Relaxed structures from a DFT study of cyclo[C(CH2CH3)(O)CHCHCHCH] adsorbed on Ir(111)

They can include metastable forms and reference structures, such as a clean host or a free molecule. Learned potentials proposed many of the starting structures, and made any amorphous part.

A slab (C7H9Ir96O), relaxed in rev-vdW-DF2 with the first 64 atoms held:
113
Lattice="10.9144 0 0 -5.4572 9.4522 0 0 0 30" pbc="T T F"
Ir 1.364 0.788 6
Ir 4.093 0.788 6
Ir 6.822 0.788 6
Ir 9.55 0.788 6
Ir 0 3.151 6
Ir 2.729 3.151 6
Ir 5.457 3.151 6
Ir 8.186 3.151 6
Ir -1.364 5.514 6
Ir 1.364 5.514 6
Ir 4.093 5.514 6
Ir 6.822 5.514 6
Ir -2.729 7.877 6
Ir 0 7.877 6
Ir 2.729 7.877 6
Ir 5.457 7.877 6
Ir 0 0 8.228
Ir 2.729 0 8.228
Ir 5.457 0 8.228
Ir 8.186 0 8.228
Ir -1.364 2.363 8.228
Ir 1.364 2.363 8.228
Ir 4.093 2.363 8.228
Ir 6.822 2.363 8.228
Ir -2.729 4.726 8.228
Ir 0 4.726 8.228
Ir 2.729 4.726 8.228
Ir 5.457 4.726 8.228
Ir -4.093 7.089 8.228
Ir -1.364 7.089 8.228
Ir 1.364 7.089 8.228
Ir 4.093 7.089 8.228
Ir 0 1.575 10.456
Ir 2.729 1.575 10.456
Ir 5.457 1.575 10.456
Ir 8.186 1.575 10.456
Ir -1.364 3.938 10.456
Ir 1.364 3.938 10.456
Ir 4.093 3.938 10.456
Ir 6.822 3.938 10.456
Ir -2.729 6.301 10.456
Ir 0 6.301 10.456
Ir 2.729 6.301 10.456
Ir 5.457 6.301 10.456
Ir -4.093 8.665 10.456
Ir -1.364 8.665 10.456
Ir 1.364 8.665 10.456
Ir 4.093 8.665 10.456
Ir 1.364 0.788 12.684
Ir 4.093 0.788 12.684
Ir 6.822 0.788 12.684
Ir 9.55 0.788 12.684
Ir 0 3.151 12.684
Ir 2.729 3.151 12.684
Ir 5.457 3.151 12.684
Ir 8.186 3.151 12.684
Ir -1.364 5.514 12.684
Ir 1.364 5.514 12.684
Ir 4.093 5.514 12.684
Ir 6.822 5.514 12.684
Ir -2.729 7.877 12.684
Ir 0 7.877 12.684
Ir 2.729 7.877 12.684
Ir 5.457 7.877 12.684
Ir 8.192 0.025 14.927
Ir 1.366 2.362 14.889
Ir 4.101 2.362 14.89
Ir 6.841 2.362 14.944
Ir 9.544 2.36 14.938
Ir -2.723 4.72 14.925
Ir -0.006 4.722 14.89
Ir 2.732 4.729 14.89
Ir 5.473 4.724 14.895
Ir -4.07 7.07 14.918
Ir -1.382 7.065 14.923
Ir 1.361 7.09 14.894
Ir 4.103 7.092 14.899
Ir -5.454 9.449 14.903
Ir -2.724 9.435 14.896
Ir 0.004 9.448 14.899
Ir 0.057 1.548 17.075
Ir 5.423 1.548 17.079
Ir 2.741 1.566 17.076
Ir -1.295 3.927 17.106
Ir 1.398 3.935 17.067
Ir 4.079 3.932 17.065
Ir 6.774 3.938 17.11
Ir 0.049 6.318 17.061
Ir 2.739 6.303 17.073
Ir 5.43 6.322 17.059
Ir -4.074 8.662 17.085
Ir -1.361 8.661 17.082
Ir 1.37 8.66 17.076
Ir 4.106 8.659 17.081
Ir 8.194 1.604 17.182
Ir -2.712 6.266 17.303
O 8.194 1.914 19.139
C -1.513 4.114 19.188
C 7.005 4.112 19.194
C -1.997 5.524 19.303
C 7.484 5.522 19.308
C 8.204 3.227 19.649
H -0.559 3.904 19.686
H 6.058 3.891 19.704
H -1.395 6.309 19.766
H 6.882 6.307 19.768
C 8.183 3.077 21.189
H 9.365 1.258 21.298
H 7.226 2.595 21.451
H -0.598 2.738 21.56
H 8.167 4.088 21.633
C 9.344 2.259 21.75
H 9.242 2.144 22.839

A slab (C7H9Ir96O), relaxed in rev-vdW-DF2 with the first 64 atoms held:
113
Lattice="10.9144 0 0 -5.4572 9.4522 0 0 0 30" pbc="T T F"
Ir 1.364 0.788 6
Ir 4.093 0.788 6
Ir 6.822 0.788 6
Ir 9.55 0.788 6
Ir 0 3.151 6
Ir 2.729 3.151 6
Ir 5.457 3.151 6
Ir 8.186 3.151 6
Ir -1.364 5.514 6
Ir 1.364 5.514 6
Ir 4.093 5.514 6
Ir 6.822 5.514 6
Ir -2.729 7.877 6
Ir 0 7.877 6
Ir 2.729 7.877 6
Ir 5.457 7.877 6
Ir 0 0 8.228
Ir 2.729 0 8.228
Ir 5.457 0 8.228
Ir 8.186 0 8.228
Ir -1.364 2.363 8.228
Ir 1.364 2.363 8.228
Ir 4.093 2.363 8.228
Ir 6.822 2.363 8.228
Ir -2.729 4.726 8.228
Ir 0 4.726 8.228
Ir 2.729 4.726 8.228
Ir 5.457 4.726 8.228
Ir -4.093 7.089 8.228
Ir -1.364 7.089 8.228
Ir 1.364 7.089 8.228
Ir 4.093 7.089 8.228
Ir 0 1.575 10.456
Ir 2.729 1.575 10.456
Ir 5.457 1.575 10.456
Ir 8.186 1.575 10.456
Ir -1.364 3.938 10.456
Ir 1.364 3.938 10.456
Ir 4.093 3.938 10.456
Ir 6.822 3.938 10.456
Ir -2.729 6.301 10.456
Ir 0 6.301 10.456
Ir 2.729 6.301 10.456
Ir 5.457 6.301 10.456
Ir -4.093 8.665 10.456
Ir -1.364 8.665 10.456
Ir 1.364 8.665 10.456
Ir 4.093 8.665 10.456
Ir 1.364 0.788 12.684
Ir 4.093 0.788 12.684
Ir 6.822 0.788 12.684
Ir 9.55 0.788 12.684
Ir 0 3.151 12.684
Ir 2.729 3.151 12.684
Ir 5.457 3.151 12.684
Ir 8.186 3.151 12.684
Ir -1.364 5.514 12.684
Ir 1.364 5.514 12.684
Ir 4.093 5.514 12.684
Ir 6.822 5.514 12.684
Ir -2.729 7.877 12.684
Ir 0 7.877 12.684
Ir 2.729 7.877 12.684
Ir 5.457 7.877 12.684
Ir 0.004 0.006 14.902
Ir 2.733 0.001 14.892
Ir 5.472 0.002 14.895
Ir 8.201 0.032 14.937
Ir -1.339 2.37 14.937
Ir 1.367 2.366 14.907
Ir 4.098 2.367 14.895
Ir 6.861 2.353 14.938
Ir -2.72 4.718 14.9
Ir 0.005 4.716 14.909
Ir 2.695 4.698 14.938
Ir 5.457 4.716 14.9
Ir -1.356 7.083 14.893
Ir 1.376 7.082 14.893
Ir 4.09 7.088 14.892
Ir 6.819 7.084 14.891
Ir 0.049 1.521 17.101
Ir 2.785 1.547 17.064
Ir 5.465 1.567 17.082
Ir 4.109 3.932 17.082
Ir -1.386 3.987 17.108
Ir 6.802 3.958 17.072
Ir -2.728 6.319 17.067
Ir 0.014 6.342 17.066
Ir 2.738 6.301 17.078
Ir 5.463 6.294 17.078
Ir -4.068 8.636 17.068
Ir 4.113 8.618 17.073
Ir -1.347 8.66 17.075
Ir 1.374 8.657 17.077
Ir 8.216 1.576 17.189
Ir 1.362 3.926 17.311
O 8.512 1.744 19.139
C 0.102 1.804 19.187
C -1.098 3.875 19.192
C 1.079 2.926 19.302
C 0.362 4.166 19.304
C -1.262 2.395 19.649
H 0.398 0.87 19.679
H -1.763 4.584 19.703
H 2.062 2.799 19.761
H 0.741 5.079 19.767
C 9.508 2.34 21.188
H 8.534 0.401 21.296
H 8.61 2.925 21.447
H 10.29 0.329 21.561
H -0.541 2.861 21.634
C 9.386 0.925 21.75
H 9.232 0.956 22.838

A slab (C7H9Ir96O), relaxed in rev-vdW-DF2 with the first 64 atoms held:
113
Lattice="10.9144 0 0 -5.4572 9.4522 0 0 0 30" pbc="T T F"
Ir 1.364 0.788 6
Ir 4.093 0.788 6
Ir 6.822 0.788 6
Ir 9.55 0.788 6
Ir 0 3.151 6
Ir 2.729 3.151 6
Ir 5.457 3.151 6
Ir 8.186 3.151 6
Ir -1.364 5.514 6
Ir 1.364 5.514 6
Ir 4.093 5.514 6
Ir 6.822 5.514 6
Ir -2.729 7.877 6
Ir 0 7.877 6
Ir 2.729 7.877 6
Ir 5.457 7.877 6
Ir 0 0 8.228
Ir 2.729 0 8.228
Ir 5.457 0 8.228
Ir 8.186 0 8.228
Ir -1.364 2.363 8.228
Ir 1.364 2.363 8.228
Ir 4.093 2.363 8.228
Ir 6.822 2.363 8.228
Ir -2.729 4.726 8.228
Ir 0 4.726 8.228
Ir 2.729 4.726 8.228
Ir 5.457 4.726 8.228
Ir -4.093 7.089 8.228
Ir -1.364 7.089 8.228
Ir 1.364 7.089 8.228
Ir 4.093 7.089 8.228
Ir 0 1.575 10.456
Ir 2.729 1.575 10.456
Ir 5.457 1.575 10.456
Ir 8.186 1.575 10.456
Ir -1.364 3.938 10.456
Ir 1.364 3.938 10.456
Ir 4.093 3.938 10.456
Ir 6.822 3.938 10.456
Ir -2.729 6.301 10.456
Ir 0 6.301 10.456
Ir 2.729 6.301 10.456
Ir 5.457 6.301 10.456
Ir -4.093 8.665 10.456
Ir -1.364 8.665 10.456
Ir 1.364 8.665 10.456
Ir 4.093 8.665 10.456
Ir 1.364 0.788 12.684
Ir 4.093 0.788 12.684
Ir 6.822 0.788 12.684
Ir 9.55 0.788 12.684
Ir 0 3.151 12.684
Ir 2.729 3.151 12.684
Ir 5.457 3.151 12.684
Ir 8.186 3.151 12.684
Ir -1.364 5.514 12.684
Ir 1.364 5.514 12.684
Ir 4.093 5.514 12.684
Ir 6.822 5.514 12.684
Ir -2.729 7.877 12.684
Ir 0 7.877 12.684
Ir 2.729 7.877 12.684
Ir 5.457 7.877 12.684
Ir 0.012 0.003 14.902
Ir 5.455 0.002 14.893
Ir 8.193 0.001 14.892
Ir 4.08 2.346 14.924
Ir -1.349 2.358 14.904
Ir 6.826 2.367 14.893
Ir -2.718 4.727 14.898
Ir 0.022 4.705 14.924
Ir 2.71 4.696 14.934
Ir 5.454 4.728 14.893
Ir -4.089 7.11 14.904
Ir -1.365 7.093 14.9
Ir 1.371 7.082 14.892
Ir 4.099 7.085 14.891
Ir -2.738 9.449 14.912
Ir 1.374 2.343 14.953
Ir -0.028 1.561 17.133
Ir 5.517 1.575 17.071
Ir 8.188 1.571 17.072
Ir -1.392 3.95 17.069
Ir 6.83 3.945 17.078
Ir 4.144 3.962 17.07
Ir -2.722 6.299 17.073
Ir 0.005 6.314 17.071
Ir 2.744 6.309 17.074
Ir 5.467 6.307 17.075
Ir -1.32 8.632 17.069
Ir 4.072 8.645 17.071
Ir 1.382 8.658 17.077
Ir 2.831 1.581 17.235
Ir 1.365 3.952 17.164
Ir -4.116 8.673 17.171
O 1.089 3.753 19.114
C 1.278 0.066 19.172
C 2.673 0.55 19.245
C 0.419 1.316 19.18
C 2.718 1.968 19.36
H -1.954 9.34 19.514
H -0.529 1.221 19.727
C 1.326 2.487 19.696
H 3.591 2.499 19.75
H -4.463 8.674 19.815
C 1.155 2.719 21.214
H 0.138 3.121 21.355
H 1.855 3.523 21.496
H 0.649 0.695 21.887
H 2.383 1.08 21.996
C 1.37 1.496 22.105
H 1.242 1.774 23.16
